Relaxed point defects in LaPdBi2 (P4/nmm)

Each is one defect in a periodic cell, named by the atoms that it adds and removes. Nearby atoms may have rearranged, and its site needn't be the most stable one. Unless it was free, the lattice is the bulk crystal's, which may come from another functional.

One La vacancy (Bi24La11Pd12), relaxed in r2SCAN+rVV10:
47
Lattice="-4.6673 9.3347 0 0 -9.3347 -9.9451 -9.3347 -9.3347 0" pbc="T T T"
Pd -5.86 -13.145 -9.892
Pd -8.397 -10.452 -9.9
Pd -3.266 -10.408 -9.919
Pd -3.451 -6.054 -9.926
Pd -8.43 -5.869 -9.907
Pd -5.817 -3.198 -9.921
Pd -10.442 -12.718 -9.847
Bi -5.829 -10.575 -8.623
Bi -5.901 -5.737 -8.581
Bi -1.096 -5.869 -8.421
Bi -10.687 -10.358 -8.297
Bi -10.718 -6.08 -8.271
Bi -5.64 -0.928 -8.29
La -8.179 -3.476 -7.658
La -8.166 -12.785 -7.606
La -8.084 -8.18 -7.627
La -3.567 -8.152 -7.588
La -3.525 -3.549 -7.607
Bi -5.815 1.17 -5.06
Bi -8.151 -10.491 -4.961
Bi -10.478 -8.18 -5.038
Bi -5.833 -8.177 -4.954
Bi -12.841 -5.841 -5.047
Bi -8.169 -5.835 -4.989
Bi -10.484 -3.517 -4.973
Bi -5.833 -3.502 -4.977
Bi -1.157 -3.511 -4.963
Bi -8.17 -1.164 -4.975
Bi -3.497 -1.18 -5.027
Bi -3.498 -5.831 -4.944
La -10.47 -5.849 -2.363
La -5.828 -1.184 -2.363
La -1.12 -1.179 -2.358
La -5.862 -5.854 -2.338
La -10.523 -1.155 -2.333
La -5.835 3.516 -2.345
Bi -3.493 1.117 -1.763
Bi -8.072 1.174 -1.552
Bi -12.791 -3.638 -1.473
Bi -8.16 -3.421 -1.536
Bi -3.51 -3.481 -1.41
Bi -8.178 -8.174 -1.307
Pd -8.18 -5.671 -0.013
Pd -12.831 -1.346 -0.013
Pd -10.328 1.127 -0.011
Pd -5.68 1.195 -0.033
Pd -1.37 1.216 -0.029
